Relaxed surfaces of Y2Mo3O12 (Pba2)

Miller indices refer to the conventional cell with roughly a = 10.3 Å, b = 10.3 Å, c = 10.6 Å. A slab's termination, or an adsorbate's site, needn't be the most stable one. Unless it was free, the lattice is the bulk crystal's, which may come from another functional.

A (221) slab (60 Mo, 240 O and 40 Y atoms), relaxed in r2SCAN with the first 76 atoms held:
340
Lattice="14.6173 0 0 7.2852 22.4266 0 0 0 34.0918" pbc="T T F"
O 17.42 21.095 15.041
O 14.393 14.433 15.13
O 10.017 21.064 15.131
O 6.991 14.291 15.332
O 10.805 12.095 15.382
O 17.899 12.168 15.378
O 13.692 5.454 15.497
O 6.464 5.428 15.572
Y 8.78 4.838 15.736
Y 15.99 4.806 15.829
O 7.72 2.873 15.925
O 3.63 5.259 15.878
O 16.94 9.478 15.888
O 12.388 9.448 15.976
O 5.634 9.84 16.077
O 9.077 9.85 16.05
Mo 16.726 16.96 16.144
O 14.935 2.861 16.171
O 18.316 16.216 16.163
O 5.96 0.632 16.314
Mo 9.592 16.904 16.309
O 8.949 7.029 16.428
O 13.298 0.498 16.495
O 11.013 4.902 16.457
Y 13.338 15.754 16.599
O 16.83 18.639 16.633
O 15.932 6.922 16.738
Y 5.931 15.722 16.692
Mo 5.119 5.533 16.766
O 11.081 16.141 16.839
O 9.676 18.589 16.779
O 11.979 20.488 16.802
O 8.745 0.367 16.874
Mo 7.378 1.474 16.934
Mo 12.603 5.476 16.93
O 19.194 20.457 16.891
Mo 18.215 12.65 17.042
Mo 11.113 12.657 17.021
O 12.522 13.71 17.018
O 1.466 0.361 17.099
Mo 14.665 1.407 17.13
O 4.977 13.744 17.129
Mo 8.849 8.58 17.242
Mo 16.195 8.593 17.207
O 8.247 16.086 17.184
O 13.397 17.981 17.187
O 7.395 20.227 17.235
O 15.636 16.06 17.259
O 5.035 7.15 17.434
Y 9.658 20.781 17.449
Y 16.911 20.799 17.397
O 20.379 17.874 17.496
O 12.498 7.099 17.579
O 9.734 13.572 17.627
O 14.655 9.284 17.692
O 16.806 13.477 17.694
Mo 13.133 19.585 17.847
Mo 20.479 19.598 17.811
O 14.673 20.429 17.891
O 2.041 4.358 18.034
O 5.385 4.356 18.041
O 8.686 4.523 18.014
O 3.906 11.197 17.987
O 11.43 11.252 18.036
O 7.316 8.721 18.084
O 13.357 4.474 18.158
Y 5.053 9.289 18.257
Y 12.417 9.271 18.309
O 10.134 8.69 18.496
O 7.108 2.029 18.585
O 17.349 8.66 18.585
O 14.323 1.887 18.786
O 10.805 22.117 18.837
O 17.899 22.191 18.833
O 6.464 15.45 19.027
O 13.692 15.476 18.952
O 8.83 19.159 7.638
O 16.828 19.123 7.856
O 17.825 14.969 8.223
O 10.497 15.078 8.29
O 6.67 7.958 8.587
O 15.767 5.401 8.848
O 10.997 7.519 8.79
O 13.943 7.87 8.82
O 8.093 5.347 8.938
O 13.407 3.831 8.986
O 9.334 11.619 8.978
Y 16.194 7.502 9.056
O 6.027 3.411 9.185
Y 8.815 7.332 9.212
O 3.831 7.49 9.166
Mo 9.374 19.309 9.233
O 16.272 9.705 9.314
O 16.221 12.533 9.381
O 11.054 18.733 9.393
Mo 16.778 19.285 9.536
O 5.315 16.2 9.639
O 1.254 2.577 9.662
Mo 14.902 4.086 9.739
O 9.218 21.01 9.702
O 8.696 2.64 9.814
Mo 12.441 7.956 9.752
Mo 5.397 8.062 9.804
Mo 11.15 15.034 9.845
Mo 18.506 15.08 9.76
Mo 7.472 3.944 9.889
O 12.586 16.135 9.897
O 16.529 20.996 9.914
O 11.569 0.293 9.988
O 4.23 0.282 10.08
Y 5.931 18.211 10.052
O 20.59 20.41 10.058
O 11.657 13.355 10.243
Y 13.078 18.192 10.242
O 15.422 18.221 10.215
O 18.32 18.692 10.244
O 13.252 20.387 10.181
O 8.506 9.24 10.257
O 12.183 9.607 10.31
O 5.179 9.731 10.344
Mo 16.062 11.152 10.339
O 4.402 13.447 10.33
O 8.261 18.236 10.267
Mo 8.735 10.998 10.432
Y 2.037 0.724 10.54
O 7.083 0.551 10.585
Y 9.392 0.733 10.61
O 7.188 11.762 10.847
Mo 12.937 22.004 10.845
O 14.368 0.487 10.876
O 17.328 15.832 10.87
Mo 20.18 21.952 10.857
O 9.924 15.657 10.992
O 12.634 6.898 11.144
O 14.452 11.143 11.1
O 9.511 6.702 11.206
O 5.961 7.087 11.161
O 16.062 7.184 11.183
O 14.591 4.646 11.415
Y 12.272 11.625 11.395
Y 5.027 11.709 11.453
O 7.126 4.488 11.562
O 17.354 11.154 11.641
O 9.991 11.261 11.742
O 10.596 2.104 11.918
O 3.085 2.195 11.894
Y 16.21 17.163 12.249
O 11.152 17.775 12.244
O 6.397 17.878 12.151
Y 8.86 17.124 12.273
O 13.882 18.002 12.376
O 14.963 15.317 12.458
O 19.629 21.678 12.512
O 9.379 21.965 12.482
O 12.644 21.83 12.58
O 3.749 6.177 12.683
O 7.641 15.313 12.713
O 16.271 22.254 12.657
Mo 16.814 6.969 12.769
Mo 9.696 6.888 12.946
O 13.112 13.129 12.86
O 16.358 19.415 12.901
Y 13.423 5.736 13.013
O 5.808 13.084 13.035
Y 6.023 5.715 13.064
O 18.37 17.221 13.15
O 8.747 19.268 13.192
O 12.55 3.71 13.292
O 11.967 10.422 13.347
O 5.011 3.753 13.437
O 9.725 8.582 13.376
O 17.003 8.582 13.387
O 4.589 10.442 13.429
O 15.917 12.769 13.39
Mo 3.617 2.661 13.503
Mo 11.13 2.674 13.486
O 11.177 6.159 13.519
Mo 14.582 13.91 13.458
Mo 12.445 17.909 13.451
O 8.625 12.745 13.644
Mo 19.931 17.857 13.604
O 8.306 6.062 13.736
O 13.45 7.944 13.745
Mo 7.271 13.858 13.655
O 15.678 6.021 13.793
O 7.391 10.191 13.781
Mo 8.835 20.925 13.775
Mo 16.138 20.92 13.782
O 5.777 7.838 14.018
Y 9.641 10.777 14.009
Y 16.902 10.803 13.951
O 9.814 3.588 14.211
O 2.264 3.453 14.297
O 12.238 19.408 14.296
O 19.752 19.456 14.261
O 7.266 21.456 14.337
O 4.035 1.2 14.395
Mo 13.14 9.541 14.395
Mo 5.861 9.558 14.356
O 14.67 10.405 14.426
O 11.537 1.275 14.477
O 12.608 16.569 14.567
O 9.426 16.794 14.556
O 15.979 16.931 14.555
O 14.588 20.975 14.611
O 6.141 16.876 14.792
Y 12.337 21.67 14.812
Y 19.673 21.677 14.845
Y 8.758 14.891 19.185
Y 15.996 14.86 19.293
O 18.231 15.449 19.333
O 17.095 19.528 19.259
O 12.404 19.456 19.437
O 7.848 12.868 19.492
O 9.013 20.025 19.518
Mo 9.414 4.603 19.613
O 8.859 17.18 19.646
O 20.329 19.829 19.553
O 11.011 3.876 19.665
O 6.046 10.639 19.704
Mo 2.324 4.521 19.755
O 15.099 12.875 19.816
O 10.943 15.259 19.834
O 13.401 10.524 19.877
O 15.861 17.058 19.985
Y 6.049 3.321 20.052
Y 13.249 3.313 20.117
O 9.524 6.275 20.126
O 2.455 6.203 20.211
Mo 5.122 15.623 20.222
O 3.811 3.749 20.273
O 4.752 8.069 20.265
O 6.305 5.606 20.354
O 11.958 8.07 20.353
Mo 12.579 15.593 20.365
Mo 3.75 0.218 20.499
Mo 10.867 0.22 20.509
O 5.123 1.313 20.511
Mo 7.407 11.464 20.454
Mo 16.24 18.669 20.518
O 12.178 1.382 20.552
O 15.585 3.728 20.649
O 14.803 7.819 20.554
O 8.794 10.371 20.574
Mo 8.884 18.643 20.585
O 8.344 3.659 20.721
Mo 14.685 11.401 20.694
O 16.107 10.357 20.848
O 13.166 5.479 20.875
Y 17.069 8.361 21.011
O 19.784 17.207 20.973
O 14.757 19.471 20.977
O 2.3 1.041 21.093
O 9.383 0.955 21.12
Y 9.727 8.404 21.051
Mo 5.955 7.103 21.183
Mo 13.297 7.195 21.18
O 12.717 17.153 21.165
O 7.439 8.003 21.355
O 5.275 14.371 21.436
O 13.087 14.37 21.502
O 8.59 14.816 21.455
O 11.417 21.241 21.504
O 18.548 21.199 21.454
O 16.435 14.793 21.57
O 10.275 18.609 21.734
O 7.507 18.69 21.683
Y 12.605 19.388 21.821
Y 19.835 19.399 21.792
O 17.383 18.608 21.927
O 6.909 12.022 22.04
O 14.081 11.827 22.285
O 13.709 2.832 22.358
O 6.388 2.946 22.413
Y 1.392 2.467 22.591
O 3.703 9.399 22.565
O 10.78 9.618 22.609
Y 8.672 2.389 22.682
O 5.251 6.675 22.752
O 9.609 6.994 22.921
O 16.341 7.21 22.896
O 13.144 7.451 22.917
O 10.716 13.628 23.048
O 20.958 20.839 23.028
O 10.871 2.501 23.096
Mo 9.221 14.554 23.086
O 3.516 2.754 23.191
Mo 16.669 14.544 23.304
O 13.657 20.685 23.297
Y 5.76 13.362 23.43
Y 12.995 13.369 23.517
O 18.07 13.521 23.545
O 0.772 0.735 23.724
Mo 12.458 3.05 23.679
O 15.898 4.494 23.672
O 14.724 17.741 23.699
O 8.147 0.611 23.808
Mo 5.178 2.876 23.797
O 8.843 4.365 23.817
O 9.604 16.138 23.793
O 19.267 18.311 23.818
Y 9.532 18.336 23.854
O 11.842 18.295 23.88
O 7.954 13.763 24.019
O 15.201 13.838 23.978
Y 16.94 18.278 24.029
O 12.382 4.785 24.075
O 5.738 15.55 24.133
O 17.021 16.089 24.128
O 9.015 20.402 24.101
Mo 4.067 9.982 24.223
O 5.13 11.424 24.235
Mo 7.569 21.487 24.158
Mo 9.086 6.044 24.31
Mo 16.159 6.13 24.272
Mo 11.065 10.151 24.298
O 12.851 15.513 24.273
O 12.116 11.599 24.436
Mo 14.875 21.419 24.38
Mo 13.211 17.229 24.525
O 16.272 20.26 24.479
O 7.472 17.852 24.647
O 5.514 1.516 24.74
O 5.381 4.333 24.809
Mo 5.813 17.206 24.758
Y 5.295 6.538 24.921
Y 12.551 6.8 24.929
O 12.925 2.178 25.048
O 7.535 6.626 24.965
O 17.222 10.342 24.999
O 9.565 10.484 25.008
O 4.878 8.638 25.117
O 3.054 6.19 25.186
O 11.838 8.798 25.21
O 14.744 6.576 25.27
O 10.394 6.175 25.488
O 21.556 21.458 25.723
O 14.232 21.54 25.932
O 13.383 17.483 26.185
O 19.9 17.193 26.364

A (111) slab (24 Mo, 96 O and 16 Y atoms), relaxed in r2SCAN with the first 48 atoms held:
136
Lattice="14.6173 0 0 7.2852 12.8763 0 0 0 27.1044" pbc="T T F"
O 7.323 7.596 11.82
O 14.602 6.949 12.047
Mo 10.883 11.013 12.098
Mo 18.398 11.026 12.08
O 3.698 1.808 12.208
Mo 2.108 2.53 12.389
O 17.42 6.809 12.436
Y 5.085 7.419 12.411
Y 12.339 7.45 12.366
O 19.807 12.041 12.359
Y 13.338 1.246 12.503
Mo 9.592 2.431 12.532
O 10.017 6.755 12.514
O 12.262 12.044 12.475
Y 5.931 1.19 12.584
O 11.191 9.36 12.618
O 18.715 9.4 12.679
O 11.081 1.555 12.839
O 9.474 11.635 12.947
O 17.019 11.744 12.909
O 1.019 1.363 13.222
O 8.247 1.409 13.156
O 16.83 4.016 13.31
O 9.676 3.928 13.437
O 13.397 3.233 13.667
O 5.762 3.047 13.937
O 4.577 5.698 14.047
O 11.979 5.751 13.969
O 13.246 8.359 14.189
O 7.395 5.384 14.316
O 5.966 8.181 14.328
O 15.005 10.623 14.416
Y 16.911 5.892 14.626
O 7.603 10.544 14.649
O 13.692 0.347 14.695
Mo 5.862 4.623 14.702
Mo 13.133 4.602 14.733
Y 9.658 5.86 14.671
O 16.03 7.954 14.657
O 6.464 0.302 14.761
Y 8.658 12.51 14.841
Y 16.065 12.566 14.76
O 8.751 7.888 14.873
O 3.63 0.058 15.01
O 14.673 5.403 15.002
Mo 14.663 9.004 15.012
Mo 7.333 8.887 15.182
O 18.298 12.434 15.472
O 5.529 7.055 7.901
O 18.634 9.447 7.951
O 11.409 9.506 8.036
O 13.269 0.365 8.056
O 12.821 7.051 8.083
O 5.85 0.03 8.245
O 15.612 1.968 8.245
O 14.526 9.312 8.279
O 8.01 1.887 8.389
O 7.13 9.325 8.488
O 8.448 11.959 8.459
Mo 5.478 8.589 8.635
O 15.797 11.946 8.6
Mo 12.891 8.648 8.668
Y 9.364 10.024 8.738
O 11.011 4.094 8.791
O 6.663 4.423 8.759
Y 16.681 10.025 8.811
Mo 14.754 0.499 8.86
Y 16.17 3.921 8.929
O 13.977 4.374 8.935
Mo 7.323 0.343 9.023
Y 8.819 3.768 8.981
O 3.785 3.906 9.171
Mo 12.458 4.261 9.844
Mo 5.373 4.213 9.947
O 16.274 5.965 9.902
O 9.493 8.237 10.075
O 8.627 5.519 10.343
O 5.08 8.326 10.343
O 12.766 8.546 10.443
O 10.447 11.015 10.386
O 17.993 10.991 10.364
O 14.438 0.612 10.618
O 16.297 8.736 10.578
O 7.035 0.39 10.781
O 9.339 2.737 10.824
O 12.612 2.851 10.88
O 15.997 3.013 10.864
O 12.239 5.648 10.902
O 5.889 2.867 10.952
O 5.255 5.583 11.042
Mo 8.846 7.041 11.185
Mo 16.13 7.116 11.226
Mo 5.125 0.049 15.917
Mo 19.879 12.823 16.066
O 8.842 1.541 16.166
O 12.418 3.999 16.223
O 16.755 4.099 16.188
O 1.379 1.389 16.321
O 9.022 4.333 16.339
O 5.635 4.394 16.43
O 10.833 6.518 16.49
O 17.945 6.596 16.515
O 14.278 9.036 16.735
O 9.147 11.445 16.79
O 12.647 11.405 16.754
O 16.082 11.575 16.781
O 6.896 8.838 16.89
O 20.523 11.438 16.92
O 5.158 1.372 17.069
O 12.533 1.269 17.217
Mo 1.67 2.824 17.296
Mo 8.893 2.877 17.313
Y 12.544 3.245 18.244
O 14.771 3.229 18.166
Y 5.207 3.279 18.243
Mo 11.118 6.655 18.246
O 10.349 2.8 18.311
O 7.408 2.952 18.316
Mo 18.253 6.665 18.274
O 3.055 2.63 18.38
Y 13.061 9.963 18.387
Y 5.749 9.883 18.472
Mo 16.488 11.389 18.497
O 12.205 8.028 18.619
Mo 9.266 11.301 18.562
O 4.753 7.998 18.712
O 18.146 10.676 18.68
O 4.397 5.149 18.898
O 11.941 5.185 18.892
O 10.895 10.622 18.946
O 9.631 6.861 19.032
O 16.773 6.892 19.066
O 1.903 0.005 19.189
O 9.241 0.081 19.159
O 7.778 10.437 19.178
O 15.036 10.54 19.208
